Relaxed structures from a DFT study of EtOH adsorbed on chlorinated rutile TiO2(110), with 2.6 terminal Cl and 2.6 bridging Cl per nm²

They can include metastable forms and reference structures, such as a clean host or a free molecule. Learned potentials proposed many of the starting structures, and made any amorphous part.

A slab (C2Cl6H18O76Ti36), relaxed in r2SCAN+rVV10 with the first 54 atoms held:
138
Lattice="10.9719 0 0 3.3121 10.4601 0 0 0 32" pbc="T T F"
H 0.694 0.504 5
H 3.074 2.247 5
H 5.455 3.991 5
H 7.835 5.734 5
H 10.216 7.477 5
H 12.597 9.221 5
H 6.2 1.511 5.433
O 2.484 1.582 5.391
O 4.865 3.325 5.391
H 8.581 3.255 5.433
H 10.962 4.998 5.433
O 7.245 5.068 5.391
H 2.371 6.741 5.433
O 9.626 6.812 5.391
H 4.751 8.485 5.433
O 12.007 8.555 5.391
H 7.132 10.228 5.433
O 3.415 10.299 5.391
O 6.676 0.872 6.001
O 9.057 2.615 6.001
O 11.438 4.358 6.001
O 2.846 6.102 6.001
O 5.227 7.845 6.001
O 7.608 9.588 6.001
Ti 0 0 7.27
Ti 5.486 0 7.27
O 9.032 0.152 7.27
O 4.321 1.591 7.27
Ti 2.381 1.743 7.27
Ti 7.867 1.743 7.27
O 11.413 1.895 7.27
O 6.701 3.335 7.27
Ti 4.761 3.487 7.27
Ti 10.247 3.487 7.27
O 2.821 3.639 7.27
O 9.082 5.078 7.27
Ti 1.656 5.23 7.27
Ti 7.142 5.23 7.27
O 5.202 5.382 7.27
O 11.463 6.821 7.27
Ti 4.037 6.973 7.27
Ti 9.523 6.973 7.27
O 7.583 7.125 7.27
O 2.871 8.565 7.27
Ti 6.417 8.717 7.27
Ti 11.903 8.717 7.27
O 9.963 8.869 7.27
O 5.252 10.308 7.27
O 6.676 0.872 8.538
O 9.057 2.615 8.538
O 11.438 4.358 8.538
O 2.846 6.102 8.538
O 5.227 7.845 8.538
O 7.608 9.588 8.538
O 2.421 1.746 9.295
O 4.765 3.457 9.295
O 7.164 5.216 9.274
O 9.559 6.977 9.294
O 11.901 8.696 9.285
O 3.337 10.455 9.267
Ti 8.371 6.118 10.444
Ti 13.094 9.559 10.391
O 8.628 0.711 10.528
Ti 1.286 0.916 10.468
O 10.999 2.451 10.529
Ti 9.075 2.616 10.548
O 7.138 2.751 10.544
O 2.418 4.202 10.539
Ti 5.906 4.305 10.453
O 9.505 4.49 10.54
O 4.802 5.945 10.522
O 11.894 6.245 10.543
O 7.183 7.688 10.525
O 3.301 7.99 10.53
Ti 7.614 9.582 10.525
O 5.689 9.73 10.536
Ti 6.694 0.854 10.569
O 4.766 1.008 10.572
Ti 11.463 4.347 10.591
Ti 2.862 6.091 10.55
Ti 5.237 7.832 10.646
O 9.566 9.437 10.552
Ti 3.595 2.614 10.731
Ti 10.709 7.808 10.658
O 2.381 1.719 11.84
O 4.8 3.498 11.838
O 7.165 5.218 11.769
O 9.521 6.957 11.829
O 11.937 8.726 11.828
O 3.313 10.453 11.758
O 11.465 4.349 12.498
O 2.864 6.09 12.495
O 5.238 7.833 12.539
O 7.608 9.565 12.505
O 6.718 0.875 12.581
O 9.064 2.591 12.564
Ti 7.153 5.222 13.534
Ti 3.336 10.457 13.518
Ti 7.891 1.757 13.687
Ti 11.912 8.726 13.741
O 11.416 1.865 13.815
O 9.075 5.063 13.824
O 5.255 5.39 13.8
O 11.456 6.833 13.812
Ti 3.942 6.893 13.797
O 7.572 7.077 13.826
O 2.904 8.593 13.824
Ti 6.476 8.736 13.811
O 9.987 8.854 13.812
O 5.226 10.273 13.811
O 9.08 0.155 13.862
O 4.343 1.596 13.873
O 6.748 3.34 13.851
O 2.855 3.597 13.87
Ti 10.405 3.57 13.854
Ti 9.538 6.942 13.922
Ti 8.697 10.386 13.876
Ti 2.384 1.721 14.027
Ti 4.783 3.502 14.029
Ti 1.695 5.229 13.953
O 11.475 4.369 15.03
O 2.858 6.114 15.014
O 7.593 9.554 14.995
Cl 6.674 0.784 15.655
Cl 9.119 2.641 15.651
Cl 5.242 7.819 15.67
O 11.971 8.641 15.807
Cl 2.241 1.583 16.241
Cl 4.882 3.684 16.241
Cl 9.494 6.96 16.227
H 11.223 8.149 16.214
H 13.763 9.486 16.275
C 12.854 9.202 16.808
H 12.382 10.104 17.203
H 2.641 7.292 17.433
C 13.154 8.179 17.872
H 12.244 7.885 18.4
H 2.872 8.606 18.602

A slab (C2Cl6H18O76Ti36), relaxed in r2SCAN+rVV10 with the first 54 atoms held:
138
Lattice="10.9719 0 0 3.3121 10.4601 0 0 0 32" pbc="T T F"
H 0.694 0.504 5
H 3.074 2.247 5
H 5.455 3.991 5
H 7.835 5.734 5
H 10.216 7.477 5
H 12.597 9.221 5
H 6.2 1.511 5.433
O 2.484 1.582 5.391
O 4.865 3.325 5.391
H 8.581 3.255 5.433
H 10.962 4.998 5.433
O 7.245 5.068 5.391
H 2.371 6.741 5.433
O 9.626 6.812 5.391
H 4.751 8.485 5.433
O 12.007 8.555 5.391
H 7.132 10.228 5.433
O 3.415 10.299 5.391
O 6.676 0.872 6.001
O 9.057 2.615 6.001
O 11.438 4.358 6.001
O 2.846 6.102 6.001
O 5.227 7.845 6.001
O 7.608 9.588 6.001
Ti 0 0 7.27
Ti 5.486 0 7.27
O 9.032 0.152 7.27
O 4.321 1.591 7.27
Ti 2.381 1.743 7.27
Ti 7.867 1.743 7.27
O 11.413 1.895 7.27
O 6.701 3.335 7.27
Ti 4.761 3.487 7.27
Ti 10.247 3.487 7.27
O 2.821 3.639 7.27
O 9.082 5.078 7.27
Ti 1.656 5.23 7.27
Ti 7.142 5.23 7.27
O 5.202 5.382 7.27
O 11.463 6.821 7.27
Ti 4.037 6.973 7.27
Ti 9.523 6.973 7.27
O 7.583 7.125 7.27
O 2.871 8.565 7.27
Ti 6.417 8.717 7.27
Ti 11.903 8.717 7.27
O 9.963 8.869 7.27
O 5.252 10.308 7.27
O 6.676 0.872 8.538
O 9.057 2.615 8.538
O 11.438 4.358 8.538
O 2.846 6.102 8.538
O 5.227 7.845 8.538
O 7.608 9.588 8.538
O 2.42 1.746 9.296
O 4.765 3.457 9.294
O 7.164 5.217 9.273
O 9.559 6.978 9.294
O 11.902 8.697 9.285
O 3.337 10.455 9.268
Ti 8.371 6.119 10.443
Ti 13.093 9.56 10.393
O 8.628 0.712 10.528
Ti 1.285 0.916 10.469
O 10.998 2.452 10.53
Ti 9.075 2.616 10.547
O 7.138 2.751 10.544
O 2.418 4.202 10.539
Ti 5.905 4.305 10.453
O 9.505 4.49 10.54
O 4.801 5.946 10.523
O 11.894 6.246 10.543
O 7.183 7.688 10.526
O 3.301 7.99 10.53
Ti 7.614 9.582 10.525
O 5.689 9.731 10.536
Ti 6.693 0.855 10.568
O 4.765 1.008 10.571
Ti 11.463 4.348 10.59
Ti 2.862 6.092 10.551
Ti 5.237 7.832 10.646
O 9.566 9.437 10.552
Ti 3.595 2.614 10.732
Ti 10.71 7.809 10.658
O 2.38 1.72 11.841
O 4.8 3.499 11.837
O 7.164 5.219 11.768
O 9.522 6.956 11.827
O 11.938 8.726 11.827
O 3.313 10.451 11.761
O 11.465 4.351 12.498
O 2.862 6.093 12.496
O 5.236 7.836 12.539
O 7.607 9.567 12.505
O 6.717 0.877 12.581
O 9.065 2.591 12.564
Ti 7.151 5.224 13.532
Ti 3.338 10.454 13.522
Ti 7.888 1.761 13.685
Ti 11.906 8.731 13.743
O 11.414 1.865 13.819
O 6.747 3.342 13.849
O 9.074 5.064 13.82
O 5.254 5.391 13.798
O 11.456 6.836 13.815
Ti 3.94 6.897 13.8
O 7.573 7.079 13.821
O 2.905 8.596 13.836
Ti 6.476 8.736 13.81
O 9.983 8.856 13.806
O 5.227 10.274 13.813
O 9.077 0.156 13.865
O 4.342 1.597 13.873
O 2.855 3.599 13.87
Ti 10.408 3.568 13.851
Ti 9.537 6.939 13.92
Ti 8.696 10.386 13.874
Ti 2.385 1.723 14.028
Ti 4.782 3.506 14.029
Ti 1.694 5.232 13.956
O 11.474 4.37 15.029
O 2.857 6.118 15.016
O 7.593 9.556 14.994
Cl 6.674 0.788 15.654
Cl 9.111 2.654 15.652
Cl 5.257 7.807 15.668
O 11.948 8.659 15.802
Cl 2.241 1.586 16.242
Cl 4.884 3.684 16.24
Cl 9.492 6.957 16.226
H 11.235 8.125 16.22
H 12.898 10.346 16.465
H 2.814 8.816 16.708
C 12.811 9.302 16.776
C 12.216 9.188 18.154
H 11.238 9.669 18.198
H 12.115 8.142 18.451
H 12.873 9.68 18.872

A slab (C2Cl6H18O76Ti36), relaxed in r2SCAN+rVV10 with the first 54 atoms held:
138
Lattice="10.9719 0 0 3.3121 10.4601 0 0 0 32" pbc="T T F"
H 0.694 0.504 5
H 3.074 2.247 5
H 5.455 3.991 5
H 7.835 5.734 5
H 10.216 7.477 5
H 12.597 9.221 5
H 6.2 1.511 5.433
O 2.484 1.582 5.391
O 4.865 3.325 5.391
H 8.581 3.255 5.433
H 10.962 4.998 5.433
O 7.245 5.068 5.391
H 2.371 6.741 5.433
O 9.626 6.812 5.391
H 4.751 8.485 5.433
O 12.007 8.555 5.391
H 7.132 10.228 5.433
O 3.415 10.299 5.391
O 6.676 0.872 6.001
O 9.057 2.615 6.001
O 11.438 4.358 6.001
O 2.846 6.102 6.001
O 5.227 7.845 6.001
O 7.608 9.588 6.001
Ti 0 0 7.27
Ti 5.486 0 7.27
O 9.032 0.152 7.27
O 4.321 1.591 7.27
Ti 2.381 1.743 7.27
Ti 7.867 1.743 7.27
O 11.413 1.895 7.27
O 6.701 3.335 7.27
Ti 4.761 3.487 7.27
Ti 10.247 3.487 7.27
O 2.821 3.639 7.27
O 9.082 5.078 7.27
Ti 1.656 5.23 7.27
Ti 7.142 5.23 7.27
O 5.202 5.382 7.27
O 11.463 6.821 7.27
Ti 4.037 6.973 7.27
Ti 9.523 6.973 7.27
O 7.583 7.125 7.27
O 2.871 8.565 7.27
Ti 6.417 8.717 7.27
Ti 11.903 8.717 7.27
O 9.963 8.869 7.27
O 5.252 10.308 7.27
O 6.676 0.872 8.538
O 9.057 2.615 8.538
O 11.438 4.358 8.538
O 2.846 6.102 8.538
O 5.227 7.845 8.538
O 7.608 9.588 8.538
O 2.419 1.745 9.297
O 4.764 3.457 9.293
O 7.164 5.218 9.271
O 9.56 6.979 9.293
O 11.903 8.7 9.289
O 3.335 10.454 9.272
Ti 8.371 6.12 10.436
Ti 13.094 9.562 10.402
O 8.628 0.713 10.532
Ti 1.283 0.915 10.472
O 10.997 2.451 10.529
Ti 9.074 2.617 10.548
O 7.137 2.752 10.542
O 2.418 4.202 10.537
Ti 5.903 4.305 10.452
O 9.505 4.492 10.538
O 4.802 5.947 10.522
Ti 2.862 6.09 10.548
O 11.893 6.245 10.542
O 7.182 7.688 10.526
O 3.3 7.99 10.529
Ti 7.616 9.581 10.526
O 5.69 9.731 10.536
Ti 6.692 0.855 10.569
O 4.764 1.008 10.57
Ti 11.462 4.348 10.588
Ti 5.234 7.836 10.643
O 9.566 9.438 10.551
Ti 3.592 2.612 10.729
Ti 10.718 7.813 10.66
O 2.378 1.719 11.841
O 4.798 3.498 11.834
O 7.165 5.22 11.762
O 9.521 6.962 11.827
O 11.937 8.723 11.836
O 3.318 10.448 11.771
O 11.466 4.346 12.495
O 2.863 6.092 12.491
O 5.228 7.844 12.539
O 7.611 9.567 12.506
O 6.713 0.876 12.579
O 9.066 2.593 12.561
Ti 7.152 5.227 13.525
Ti 3.336 10.456 13.536
Ti 7.883 1.767 13.681
O 11.412 1.862 13.831
O 6.743 3.345 13.835
O 9.075 5.065 13.806
O 5.253 5.393 13.784
O 11.456 6.83 13.803
Ti 3.945 6.89 13.791
O 7.571 7.08 13.809
Ti 6.483 8.731 13.808
Ti 11.915 8.744 13.763
O 9.993 8.859 13.829
O 5.225 10.273 13.827
O 9.073 0.162 13.854
O 4.343 1.598 13.871
O 2.855 3.598 13.863
Ti 10.409 3.562 13.85
Ti 1.692 5.229 13.948
Ti 9.549 6.929 13.896
O 2.894 8.59 13.851
Ti 8.702 10.383 13.883
Ti 2.393 1.719 14.031
Ti 4.78 3.506 14.019
O 11.474 4.37 15.026
O 2.859 6.11 15.009
O 7.593 9.555 14.997
Cl 9.09 2.685 15.643
Cl 6.67 0.805 15.652
Cl 5.266 7.789 15.664
O 11.894 8.65 15.84
H 11.103 8.131 16.124
H 3.366 10.005 16.09
Cl 2.274 1.617 16.245
Cl 4.896 3.702 16.229
Cl 9.471 6.938 16.213
H 2.561 7.753 16.735
C 12.891 8.617 16.904
C 13.663 9.906 16.945
H 9.69 0.31 16.991
H 12.333 8.472 17.831
H 3.34 9.909 17.822
